Relaxed surfaces of ReW5Al4N12 (Amm2)

Miller indices refer to the conventional cell with roughly a = 10.2 Å, b = 8.5 Å, c = 4.9 Å. A slab's termination, or an adsorbate's site, needn't be the most stable one. Unless it was free, the lattice is the bulk crystal's, which may come from another functional.

A (100) slab with N6ReW2 beyond the crystal's formula (Al4N18Re2W7), relaxed in r2SCAN:
31
Lattice="4.9259 0 0 -2.4585 4.2686 0 0 0 27.5736" pbc="T T F"
N 1.663 0.023 7.554
N -0.81 1.453 7.554
N 1.622 2.807 7.564
W 3.313 0.008 8.664
Re 0.807 1.395 8.713
W -1.647 2.875 8.664
N 1.732 0.01 10.037
N -0.856 1.506 10.037
N 1.597 2.762 10.045
Al 2.466 1.422 11.241
Al 0.001 2.847 11.241
N 0.865 1.496 12.481
N 3.329 2.771 12.478
N 0.74 4.268 12.478
W 4.128 1.384 13.787
W 1.666 2.882 13.787
W -0.861 4.268 13.787
N 0.865 1.496 15.093
N 3.329 2.771 15.096
N 0.74 4.268 15.096
Al 2.466 1.422 16.333
Al 0.001 2.847 16.333
N 1.732 0.01 17.536
N -0.856 1.506 17.536
N 1.597 2.762 17.529
W 3.313 0.008 18.909
Re 0.807 1.395 18.861
W -1.647 2.875 18.909
N 1.663 0.023 20.02
N -0.81 1.453 20.02
N 1.622 2.807 20.01

A (100) slab with Al2N12Re2W4 beyond the crystal's formula (Al10N36Re4W14), relaxed in r2SCAN:
64
Lattice="4.9304 0 0 0 8.5294 0 0 0 30.0496" pbc="T T F"
Al 4.91 5.689 7.743
N 0.842 1.432 8.744
N 0.77 4.305 8.689
N 3.339 5.7 8.719
N 0.803 7.047 8.694
N 3.311 2.864 8.761
N 3.269 8.515 8.777
W 4.138 1.406 9.886
W 1.674 2.858 9.882
Re 1.626 8.527 9.913
Re 4.073 4.254 9.994
W 1.681 5.665 9.97
W 4.11 7.153 9.994
N 0.88 1.487 11.245
N 3.18 0.016 11.282
N 3.334 2.762 11.267
N 0.754 4.25 11.272
N 3.336 5.754 11.303
N 0.877 7.048 11.273
Al 2.463 1.428 12.473
Al 0.008 2.826 12.475
Al 0 5.681 12.496
Al 2.455 7.12 12.498
N 1.727 0.002 13.715
N 4.066 1.496 13.711
N 1.6 2.765 13.711
N 4.199 4.261 13.71
N 1.595 5.763 13.71
N 4.062 7.032 13.712
W 3.327 0.001 15.025
W 0.801 1.385 15.025
W 3.268 2.877 15.025
W 0.862 4.262 15.025
W 3.264 5.649 15.025
W 0.797 7.145 15.025
N 1.727 0.002 16.334
N 4.066 1.496 16.338
N 1.6 2.765 16.339
N 4.199 4.261 16.34
N 1.595 5.763 16.339
N 4.062 7.032 16.338
Al 2.463 1.428 17.577
Al 0.008 2.826 17.574
Al 0 5.681 17.554
Al 2.455 7.12 17.552
N 3.336 5.754 18.746
N 3.18 0.016 18.768
N 0.88 1.487 18.804
N 3.334 2.762 18.783
N 0.754 4.25 18.777
N 0.877 7.048 18.777
Re 4.073 4.254 20.056
W 1.681 5.665 20.079
W 4.11 7.153 20.056
Re 1.626 8.527 20.137
W 4.138 1.406 20.164
W 1.674 2.858 20.168
N 0.842 1.432 21.306
N 3.311 2.864 21.289
N 3.339 5.7 21.331
N 3.269 8.515 21.273
N 0.77 4.305 21.361
N 0.803 7.047 21.356
Al 4.91 5.689 22.307

A (100) slab with N10Re2W4 beyond the crystal's formula (Al8N34Re4W14), relaxed in r2SCAN:
60
Lattice="4.9259 0 0 -0.009 8.5371 0 0 0 27.5736" pbc="T T F"
N 1.669 0.025 7.564
N 1.667 2.778 7.556
N 4.106 4.193 7.554
N 1.617 5.715 7.552
N 4.091 7.141 7.559
W 3.261 5.684 8.646
W 0.838 1.396 8.701
Re 3.255 2.883 8.699
W 0.832 4.257 8.662
Re 0.795 7.153 8.711
W 3.294 8.532 8.695
N 4.061 1.505 10.008
N 4.195 4.26 10.038
N 1.585 5.777 10.028
N 4.051 7.039 10.038
N 1.61 2.753 10.055
N 1.724 8.536 10.055
Al 2.476 1.422 11.248
Al -0.002 2.84 11.235
Al 4.916 5.684 11.237
Al 2.458 7.109 11.249
N 0.865 1.494 12.478
N 3.331 2.765 12.477
N 0.734 4.265 12.477
N 3.323 5.761 12.477
N 0.859 7.035 12.478
N 3.195 8.534 12.477
W 4.131 1.382 13.787
W 1.663 2.878 13.787
W 4.062 4.264 13.787
W 1.659 5.649 13.787
W 4.123 7.148 13.787
W 1.594 8.534 13.787
N 0.865 1.494 15.096
N 3.331 2.765 15.097
N 0.734 4.265 15.096
N 3.323 5.761 15.097
N 0.859 7.035 15.096
N 3.195 8.534 15.096
Al 2.476 1.422 16.326
Al -0.002 2.84 16.339
Al 4.916 5.684 16.336
Al 2.458 7.109 16.325
N 1.61 2.753 17.518
N 4.195 4.26 17.535
N 1.585 5.777 17.545
N 4.051 7.039 17.536
N 1.724 8.536 17.518
N 4.061 1.505 17.565
W 0.838 1.396 18.873
Re 3.255 2.883 18.874
W 0.832 4.257 18.911
W 3.261 5.684 18.927
Re 0.795 7.153 18.863
W 3.294 8.532 18.878
N 1.669 0.025 20.01
N 1.667 2.778 20.018
N 4.106 4.193 20.019
N 1.617 5.715 20.021
N 4.091 7.141 20.015
